Relaxed crystal structures

Ac4AsSe3 (Pm-3m), relaxed in PBEsol:
{"group": "Pm-3m", "cell": {"a": 6.26}, "sites": [["As", "1a", 0, 0, 0], ["Se", "3c", 0, 0.5, 0.5], ["Ac", "1b", 0.5, 0.5, 0.5], ["Ac", "3d", 0.5, 0, 0]]}
